Relaxed structures from a DFT study of TaF5 adsorbed on bare NiSi(010), in the setting Pnma, whose b is the shortest axis

They can include metastable forms and reference structures, such as a clean host or a free molecule. Learned potentials proposed many of the starting structures, and made any amorphous part.

A slab (5 F, 40 Ni, 40 Si and 1 Ta atoms), relaxed in vdW-DF2 with the first 32 atoms held:
86
Lattice="10.5823 0 0 0 11.5342 0 0 0 29.1088" pbc="T T F"
Si 4.347 0.486 5.198
Si 9.638 0.486 5.198
Si 1.701 2.396 5.198
Si 6.992 2.396 5.198
Ni 5.248 3.97 5.198
Ni 10.54 3.97 5.198
Ni 2.602 4.68 5.198
Ni 7.894 4.68 5.198
Si 4.347 6.254 5.198
Si 9.638 6.254 5.198
Si 1.701 8.164 5.198
Si 6.992 8.164 5.198
Ni 5.248 9.738 5.198
Ni 10.54 9.738 5.198
Ni 2.602 10.447 5.198
Ni 7.894 10.447 5.198
Ni 2.688 1.087 6.938
Ni 7.98 1.087 6.938
Ni 0.043 1.796 6.938
Ni 5.334 1.796 6.938
Si 3.59 3.37 6.938
Si 8.881 3.37 6.938
Si 0.944 5.28 6.938
Si 6.236 5.28 6.938
Ni 2.688 6.854 6.938
Ni 7.98 6.854 6.938
Ni 0.043 7.564 6.938
Ni 5.334 7.564 6.938
Si 3.59 9.138 6.938
Si 8.881 9.138 6.938
Si 0.944 11.048 6.938
Si 6.236 11.048 6.938
Si 4.311 6.207 8.618
Si 9.603 6.208 8.623
Si 1.666 8.219 8.618
Si 6.956 8.217 8.606
Si 4.33 0.494 8.683
Si 9.608 0.491 8.661
Si 1.663 2.391 8.653
Si 6.964 2.377 8.673
Ni 5.261 3.967 8.658
Ni 10.544 3.976 8.662
Ni 2.603 4.619 8.698
Ni 7.892 4.621 8.689
Ni 5.246 9.786 8.652
Ni 10.541 9.793 8.683
Ni 2.61 10.444 8.663
Ni 7.897 10.445 8.656
Si 0.928 5.379 10.338
Si 6.212 5.369 10.329
Ni 2.659 6.905 10.302
Ni 7.941 6.902 10.281
Ni 0.008 7.538 10.306
Ni 5.302 7.531 10.294
Si 3.608 9.082 10.347
Si 8.872 9.076 10.346
Ni 2.663 1.141 10.427
Ni 0.026 1.746 10.444
Si 3.657 3.302 10.407
Si 8.901 3.3 10.41
Si 0.953 11.105 10.438
Si 6.283 11.068 10.412
Ni 7.959 1.146 10.464
Ni 5.339 1.72 10.515
Ni 2.584 4.716 11.809
Ni 7.85 4.723 11.8
Ni 5.205 4.093 11.896
Ni 10.474 4.099 11.876
Ni 5.241 9.688 11.889
Ni 10.507 9.689 11.873
Ni 7.862 10.325 11.919
Ni 2.584 10.362 11.892
Si 1.637 2.62 11.998
Si 1.697 8.227 12.025
Si 4.322 0.278 12.064
Si 9.591 0.303 12.108
Si 6.933 2.595 12.132
Si 4.316 6.233 12.069
Si 9.573 6.239 12.061
Si 6.99 8.184 12.065
F 1.635 1.819 13.62
F 7.176 1.94 13.628
Ta 10.415 0.821 14.475
F 10.012 2.625 14.901
F 1.197 11.138 15.007
F 9.033 0.029 15.483

A slab (40 Ni and 40 Si atoms), relaxed in vdW-DF2 with the first 32 atoms held:
80
Lattice="10.5823 0 0 0 11.5342 0 0 0 29.1088" pbc="T T F"
Si 4.347 0.486 5.198
Si 9.638 0.486 5.198
Si 1.701 2.396 5.198
Si 6.992 2.396 5.198
Ni 5.248 3.97 5.198
Ni 10.54 3.97 5.198
Ni 2.602 4.68 5.198
Ni 7.894 4.68 5.198
Si 4.347 6.254 5.198
Si 9.638 6.254 5.198
Si 1.701 8.164 5.198
Si 6.992 8.164 5.198
Ni 5.248 9.738 5.198
Ni 10.54 9.738 5.198
Ni 2.602 10.447 5.198
Ni 7.894 10.447 5.198
Ni 2.688 1.087 6.938
Ni 7.98 1.087 6.938
Ni 0.043 1.796 6.938
Ni 5.334 1.796 6.938
Si 3.59 3.37 6.938
Si 8.881 3.37 6.938
Si 0.944 5.28 6.938
Si 6.236 5.28 6.938
Ni 2.688 6.854 6.938
Ni 7.98 6.854 6.938
Ni 0.043 7.564 6.938
Ni 5.334 7.564 6.938
Si 3.59 9.138 6.938
Si 8.881 9.138 6.938
Si 0.944 11.048 6.938
Si 6.236 11.048 6.938
Si 4.288 6.137 8.564
Si 9.579 6.138 8.564
Si 1.644 8.28 8.564
Si 6.936 8.28 8.565
Si 4.308 0.535 8.696
Si 9.599 0.535 8.697
Si 1.661 2.349 8.696
Si 6.953 2.349 8.696
Ni 5.232 3.942 8.671
Ni 10.523 3.942 8.671
Ni 2.592 4.568 8.698
Ni 7.884 4.569 8.698
Ni 5.239 9.85 8.696
Ni 10.53 9.85 8.698
Ni 2.587 10.476 8.671
Ni 7.878 10.475 8.671
Ni 2.659 6.905 10.106
Ni 7.95 6.905 10.107
Ni 0.014 7.515 10.101
Ni 5.305 7.515 10.1
Si 0.913 5.373 10.22
Si 6.203 5.373 10.22
Si 3.559 9.045 10.221
Si 8.85 9.045 10.221
Ni 2.761 1.206 10.462
Ni 8.051 1.205 10.463
Ni 0.114 1.681 10.463
Ni 5.405 1.681 10.462
Si 3.848 3.447 10.761
Si 9.138 3.447 10.76
Si 1.203 10.976 10.76
Si 6.492 10.975 10.758
Ni 2.477 4.941 11.884
Ni 7.768 4.94 11.884
Ni 5.127 9.478 11.882
Ni 10.419 9.479 11.882
Si 0.915 3.224 12.009
Si 6.207 3.223 12.008
Si 3.568 11.197 12.003
Si 8.855 11.195 12.005
Ni 5.104 5.298 12.268
Ni 10.396 5.299 12.268
Si 1.005 7.303 12.347
Si 6.296 7.301 12.346
Ni 2.469 9.12 12.273
Ni 7.758 9.118 12.273
Si 3.645 7.114 12.377
Si 8.936 7.114 12.378
